Relaxed structures from a DFT study of the etch step *Al + *NH2 + HF(g) + HF(g) → *Al-F + HF(g) + NH3(g) (HF turning NH2 into NH3, with a second HF as the proton's relay) on AlN(10-10), with one NH2 on each top Al and one H on each top N

They can include metastable forms, forms that only their symmetry keeps from distorting, and reference structures, such as a clean host or a free molecule. Many lattices were held, and may come from another functional. Learned potentials proposed many of the starting structures, and made any amorphous part.

A slab (48 Al, 1 F, 34 H and 59 N atoms), relaxed in r2SCAN+rVV10 with the first 72 atoms held:
142
Lattice="10.556 0 0 -4.6852 8.7729 0 0 0 27.5" pbc="T T F"
H 1.182 0.505 6
H 3.919 1.971 6
H 6.657 3.428 6
H -1.161 4.895 6
H 1.577 6.352 6
H 4.315 7.818 6
H 2.739 0.37 6.476
H 5.476 1.83 6.475
H 8.215 3.294 6.476
H 0.396 4.754 6.476
H 3.135 6.218 6.476
H 5.872 7.679 6.476
N 1.778 0.233 6.77
N 4.515 1.695 6.77
N 7.253 3.156 6.77
N -0.566 4.62 6.77
N 2.173 6.081 6.771
N 4.91 7.544 6.77
H 8.093 1.277 7.665
H 0.274 2.738 7.665
H 3.012 4.201 7.665
H 5.75 5.662 7.665
H -2.068 7.125 7.665
H 0.67 8.586 7.665
Al 1.391 0.721 8.49
Al 4.128 2.183 8.49
Al 6.866 3.645 8.49
Al -0.952 5.107 8.49
Al 1.786 6.569 8.49
Al 4.524 8.031 8.49
N 8.298 0.921 8.607
N 0.48 2.384 8.607
N 3.218 3.846 8.607
N 5.956 5.308 8.607
N -1.863 6.77 8.607
N 0.875 8.232 8.607
N 3.023 0.95 9.423
N 5.761 2.412 9.423
N -2.057 3.875 9.423
N 0.681 5.337 9.423
N 3.418 6.799 9.423
N -4.4 8.261 9.423
Al 6.633 0.752 9.457
Al 9.371 2.214 9.457
Al 1.553 3.676 9.457
Al 4.29 5.138 9.457
Al 7.028 6.6 9.457
Al -0.79 8.062 9.457
Al 0.003 0.001 11.213
N 6.924 0.212 11.232
Al 2.741 1.463 11.213
N -0.894 1.674 11.232
Al 5.479 2.925 11.213
N 1.843 3.136 11.232
Al -2.339 4.387 11.213
N 4.581 4.598 11.232
Al 0.398 5.849 11.213
N -3.237 6.06 11.232
Al 3.136 7.311 11.213
N -0.499 7.522 11.232
Al 5.278 0.001 12.131
N 1.648 0.213 12.116
Al 8.016 1.463 12.131
N 4.386 1.676 12.116
Al 0.198 2.925 12.131
N 7.124 3.138 12.116
Al 2.936 4.387 12.131
N -0.694 4.6 12.116
Al 5.673 5.849 12.131
N 2.043 6.062 12.116
Al -2.145 7.311 12.131
N 4.781 7.524 12.116
Al 1.369 0.734 13.904
N 8.292 0.943 13.92
Al 4.108 2.196 13.905
N 0.474 2.405 13.919
Al 6.847 3.655 13.905
N 3.212 3.868 13.92
Al -0.971 5.119 13.903
N 5.949 5.328 13.917
Al 1.767 6.58 13.905
N -1.867 6.792 13.916
Al 4.502 8.044 13.905
N 0.872 8.254 13.917
Al 6.646 0.731 14.824
N 3.016 0.944 14.804
Al 9.384 2.191 14.822
N 5.754 2.406 14.801
Al 1.567 3.654 14.821
N -2.06 3.869 14.8
Al 4.304 5.118 14.824
N 0.675 5.329 14.804
Al 7.039 6.58 14.808
N 3.413 6.793 14.804
Al -0.772 8.044 14.811
N -4.406 8.256 14.803
Al 10.541 0.021 16.58
N 6.915 0.206 16.613
Al 2.728 1.488 16.58
N 9.654 1.672 16.612
Al 5.47 2.95 16.578
N 1.835 3.136 16.612
Al -2.354 4.406 16.573
N 4.577 4.603 16.613
Al 0.394 5.871 16.577
N -3.238 6.063 16.592
Al 3.126 7.332 16.581
N -0.498 7.521 16.599
N 1.662 0.186 17.43
N 4.398 1.661 17.42
N 7.143 3.113 17.411
N -0.684 4.59 17.43
N 2.057 6.044 17.427
N 4.797 7.497 17.426
Al 8.01 1.441 17.546
Al 0.196 2.902 17.542
Al 2.939 4.366 17.544
Al 5.691 5.822 17.543
Al -2.141 7.298 17.473
Al 0.591 8.755 17.545
H 6.929 3.532 18.334
H 1.491 0.554 18.377
H 4.229 2.032 18.366
H -0.874 4.904 18.386
H 1.86 6.418 18.367
H 4.633 7.86 18.375
F -1.915 6.8 19.076
N 6.057 5.241 19.22
N 8.213 0.848 19.263
N 0.401 2.32 19.257
N 3.17 3.809 19.264
N 0.754 8.166 19.27
H 7.608 0.094 19.575
H -0.252 1.61 19.578
H 2.548 3.083 19.603
H -0.021 7.607 19.615
H 5.388 4.736 19.785
H 6.733 5.707 19.81
H 5.645 0.072 19.994
H 8.31 1.497 20.034
H 0.567 2.957 20.026
H 3.312 4.467 20.021
